Relaxed surfaces of K2Cr3S6 (C2/m)

Miller indices refer to the conventional cell with roughly a = 6.1 Å, b = 10.6 Å, c = 7.7 Å, beta = 105.5°. A slab's termination, or an adsorbate's site, needn't be the most stable one. Unless it was free, the lattice is the bulk crystal's, which may come from another functional.

A (131) slab (12 Cr, 8 K and 24 S atoms, net moment 32 μB), relaxed in r2SCAN:
44
Lattice="9.1466 0 0 -4.0346 9.7108 0 0 0 24.0842" pbc="T T F"
S 7.075 0.076 7.712
S 5.73 3.342 7.716
K -1.425 5.85 7.663
K -2.898 9.449 7.687
S 4.559 6.641 7.883
Cr 5.091 1.173 8.321
S 2.918 2.209 8.346
S 1.619 5.393 8.265
Cr 2.488 7.623 8.345
S 0.217 8.603 8.3
Cr 3.812 4.471 8.369
K 8.26 0.497 10.564
S 5.165 1.187 10.604
K 6.864 3.856 10.561
S 3.814 4.441 10.616
S 2.46 7.655 10.598
Cr 1.582 5.401 10.718
Cr 0.249 8.638 10.749
Cr 2.953 2.172 10.772
S 0.774 3.161 10.946
S -0.583 6.404 10.89
S -1.911 9.637 10.919
S 1.654 5.434 13.139
S 3.011 2.19 13.194
S 0.305 8.669 13.165
Cr -0.525 6.423 13.312
Cr -1.856 9.668 13.335
Cr 0.846 3.194 13.367
S -0.032 0.94 13.487
S -1.386 4.154 13.468
K 4.711 4.739 13.523
S -2.736 7.408 13.48
K 3.314 8.098 13.52
Cr -0.059 0.972 15.74
Cr -1.384 4.123 15.715
S -0.49 6.386 15.738
S 0.81 3.201 15.819
Cr -2.663 7.422 15.763
S -1.824 9.702 15.785
S 7.016 1.954 16.202
K 3.853 2.745 16.421
S 5.844 5.252 16.368
S 4.5 8.519 16.372
K 1.292 8.856 16.398

A (001) slab (6 Cr, 4 K and 12 S atoms, net moment 16.1 μB), relaxed in r2SCAN:
22
Lattice="6.0706 0 0 -3.0344 5.2578 0 0 0 30.3909" pbc="T T F"
K -1.511 4.378 8.104
S 0.492 0.909 10.173
S 3.527 2.601 10.179
S 0.545 4.384 10.178
Cr 2.53 0.875 11.491
Cr -0.503 2.634 11.49
Cr 2.538 4.384 11.491
S 4.566 0.879 12.8
S 1.517 2.623 12.801
S -1.518 4.392 12.798
K 3.546 2.633 15.196
K 0.508 4.387 15.195
S 2.522 0.884 17.591
S -0.499 2.628 17.593
S 2.537 4.397 17.59
Cr 4.558 0.887 18.9
Cr 1.516 2.636 18.9
Cr -1.514 4.386 18.901
S 0.526 0.853 20.218
S 3.508 2.636 20.212
S 0.527 4.419 20.212
K -0.505 2.642 22.287

A (10-1) slab (12 Cr, 8 K and 24 S atoms, net moment 32 μB), relaxed in r2SCAN:
44
Lattice="8.4509 0 0 0 10.5141 0 0 0 24.0786" pbc="T T F"
S 4.046 1.75 7.729
K 1.264 3.308 7.66
K 1.264 7.206 7.66
S 4.046 8.764 7.729
S 3.925 5.257 7.821
S 7.121 5.257 8.238
S 7.095 1.748 8.334
Cr 5.426 3.523 8.324
Cr 5.426 6.991 8.324
S 7.095 8.766 8.334
Cr 5.458 0 8.366
S 5.394 0 10.634
K 2.809 1.821 10.578
S 5.423 3.521 10.583
S 5.423 6.993 10.583
K 2.809 8.693 10.578
Cr 7.11 5.257 10.706
Cr 7.08 1.758 10.761
Cr 7.08 8.756 10.761
S 0.263 3.507 10.895
S 0.263 7.007 10.895
S 0.251 0 10.959
S 7.029 5.257 13.12
S 7.017 1.75 13.183
S 7.017 8.764 13.183
Cr 0.2 3.499 13.318
Cr 0.2 7.015 13.318
Cr 0.17 0 13.372
S 1.886 5.257 13.444
S 1.857 1.736 13.496
K 4.471 3.436 13.5
K 4.471 7.078 13.5
S 1.857 8.778 13.496
S 0.185 3.509 15.745
Cr 1.822 5.257 15.712
S 0.185 7.005 15.745
S 0.159 0 15.84
Cr 1.854 1.734 15.754
Cr 1.854 8.78 15.754
S 3.355 0 16.257
S 3.234 3.507 16.349
S 3.234 7.007 16.349
K 6.016 1.949 16.419
K 6.016 8.565 16.419

A (11-1) slab (9 Cr, 6 K and 18 S atoms, net moment 24 μB), relaxed in r2SCAN:
33
Lattice="6.0706 0 0 2.0269 8.2042 0 0 0 29.3737" pbc="T T F"
S 1.265 5.094 7.631
K 4.852 0 7.983
S 3.909 3.242 8.534
Cr 5.582 4.597 8.778
S 4.529 6.449 9.339
Cr 2.567 5.105 9.839
S 6.656 3.958 10.59
S 7.638 7.055 10.853
K 4.54 1.761 11.368
Cr 5.581 5.986 11.557
S 3.556 4.754 12.004
S 4.567 7.889 12.513
Cr 2.538 6.71 13.092
K 1.572 2.587 13.181
S 6.56 5.54 13.643
S 5.58 0.451 14.116
Cr 5.568 7.476 14.687
S 3.528 6.298 15.258
S 2.548 1.209 15.731
K 1.466 4.161 16.193
Cr 0.5 0.039 16.282
S 6.568 7.063 16.861
S 5.553 1.995 17.37
Cr 3.527 0.763 17.817
K 4.568 4.987 18.006
S 3.497 7.897 18.521
S 2.453 2.79 18.783
Cr 0.47 1.643 19.535
S 4.579 0.3 20.035
Cr 3.527 2.151 20.596
S 5.199 3.507 20.84
K 4.256 6.749 21.39
S 1.773 1.655 21.743

A (110) slab (6 Cr, 4 K and 12 S atoms, net moment 16 μB), relaxed in r2SCAN:
22
Lattice="6.0706 0 0 -1.0093 7.6186 0 0 0 24.6906" pbc="T T F"
S 0.805 3.693 7.588
K 1.438 0.555 8.154
S 4.27 5.673 8.209
Cr 2.542 4.402 8.656
S 3.597 2.653 9.493
Cr -0.491 4.064 9.707
S 1.458 5.345 10.345
K 3.706 7.5 10.674
S 0.519 2.282 11.024
Cr 2.533 3.459 11.604
S 4.585 4.71 11.831
S 3.512 1.703 12.859
Cr 5.565 2.953 13.086
S 1.508 4.13 13.667
K 3.382 6.531 14.016
S 0.569 1.067 14.346
Cr 2.518 2.348 14.984
S 4.501 3.759 15.198
Cr 5.555 2.01 16.035
S 3.828 0.739 16.481
K 0.589 5.857 16.537
S 1.222 2.719 17.102

A (041) slab (15 Cr, 10 K and 30 S atoms, net moment 40 μB), relaxed in r2SCAN:
55
Lattice="6.0715 0 0 -1.0008 15.735 0 0 0 28.0127" pbc="T T F"
S 4.777 14.658 7.627
K 4.325 11.559 8.205
S 2.325 0.79 8.436
S 0.772 6.325 8.422
K 0.062 3.181 8.725
Cr 3.04 15.221 8.767
S 3.422 8.29 9.1
S 1.996 13.404 9.446
Cr 5.095 6.977 9.496
Cr 0.02 14.782 9.816
S 4.021 5.194 10.235
S 5.141 0.289 10.509
Cr 2.038 6.546 10.621
S 5.094 12.903 10.975
K 2.933 2.394 11.123
S 0.07 7.78 11.258
Cr 3.053 14.041 11.615
K 4.007 10.036 11.746
S 1.03 4.711 11.819
S 1.005 15.275 11.942
Cr 5.068 5.853 12.406
S 2.045 12.217 12.724
S 3.034 7.102 12.756
Cr 0.007 13.431 13.161
S 4.068 4.032 13.546
K 1.052 9.376 13.682
S 4.059 14.651 13.671
Cr 2.027 5.251 14.006
K 3.001 1.126 14.331
S 5.065 11.586 14.342
S -0.015 6.47 14.466
Cr 3.046 12.807 14.852
S 1.019 3.4 15.257
S 1.007 14.021 15.289
Cr 5.057 4.649 15.607
S 2.048 10.962 16.07
S 3.024 5.791 16.193
K 0.046 0.466 16.267
Cr 0 12.196 16.398
S 3.983 2.722 16.755
K 1.12 8.108 16.89
S 4.03 13.334 17.037
Cr 2.015 3.956 17.392
S 4.984 10.213 17.503
S 0.032 5.308 17.778
Cr 3.032 11.455 18.197
Cr 5.03 3.525 18.516
S 1.057 12.833 18.567
S 0.631 2.212 18.912
Cr 0.013 11.016 19.246
K 3.991 7.321 19.288
S 3.281 4.177 19.591
S 1.728 9.712 19.577
K 4.799 14.678 19.807
S 4.346 11.579 20.386

A (130) slab (12 Cr, 8 K and 24 S atoms, net moment 32 μB), relaxed in r2SCAN:
44
Lattice="7.6852 0 0 2.3917 10.24 0 0 0 27.5935" pbc="T T F"
K 2.137 9.053 7.777
S 5.945 4.883 8.241
S 6.945 8.259 8.294
S 5.666 1.375 8.51
Cr 5.509 6.829 9.412
Cr 6.418 10.207 9.436
Cr 4.824 3.338 9.475
S 2.915 2.042 10.005
K 8.476 4.526 10.014
S 4.433 8.885 10.046
S 3.674 5.431 10.12
K 7.754 0.952 10.83
S 5.741 3.229 11.532
S 6.455 6.582 11.453
S 7.284 9.962 11.514
Cr 3.87 1.805 12.288
Cr 4.63 5.224 12.316
Cr 5.43 8.623 12.296
S 2.091 0.428 13.1
S 2.853 3.802 13.102
S 3.641 7.264 13.128
K 8.477 6.028 13.662
K 9.285 9.61 13.931
S 4.833 1.595 14.492
S 5.594 4.97 14.493
S 6.436 8.374 14.465
Cr 3.055 0.173 15.277
Cr 3.815 3.592 15.306
Cr 4.647 7.015 15.297
S 1.944 2.169 16.061
S 2.793 5.676 16.08
S 3.622 9.056 16.14
K 7.616 4.446 16.763
S 5.644 6.752 17.547
S 6.403 10.207 17.473
K 6.894 0.872 17.58
S 4.77 3.356 17.588
Cr 2.862 2.06 18.118
Cr 3.659 5.431 18.157
Cr 4.568 8.809 18.181
S 2.019 4.023 19.084
S 3.132 7.379 19.3
S 1.74 0.514 19.352
K 7.94 6.585 19.816

A (20-1) slab (12 Cr, 8 K and 24 S atoms, net moment 32 μB), relaxed in r2SCAN:
44
Lattice="9.1466 0 0 -3.1036 8.6039 0 0 0 27.5902" pbc="T T F"
K 0.937 1.025 7.805
S 6.496 3.95 8.213
S -0.751 6.97 8.307
S 4.023 1.458 8.538
Cr -0.853 4.901 9.369
Cr 6.064 2.109 9.473
Cr 0.976 7.916 9.485
K 4.568 5.649 9.967
S 3.256 8.445 9.983
S -0.712 2.564 10.082
S 1.358 5.575 10.1
K 2.329 2.734 10.861
S -1.699 5.474 11.414
S 5.391 2.725 11.525
S 0.211 8.374 11.546
Cr 5.578 0.367 12.276
Cr 7.623 3.228 12.291
Cr 0.467 6.101 12.321
S 7.759 0.965 13.09
S 0.627 3.856 13.144
S 2.629 6.731 13.107
K 5.683 6.626 13.615
K 1.71 1.029 13.975
S 6.767 3.799 14.446
S 4.765 0.924 14.484
S -0.365 6.69 14.501
Cr 6.927 1.554 15.269
Cr -0.229 4.428 15.299
Cr 1.815 7.288 15.315
S 4.079 7.885 16.044
S 2.003 4.93 16.065
S -0.054 2.181 16.176
K 5.065 4.921 16.729
S 6.036 2.08 17.491
S -1.041 5.091 17.508
K 2.826 2.007 17.623
S 1.034 7.814 17.607
Cr 1.329 5.546 18.117
Cr 3.314 8.343 18.105
Cr -0.9 2.754 18.222
S 3.371 6.198 19.052
S 8.145 0.685 19.283
S 0.898 3.705 19.377
K 6.457 6.63 19.785
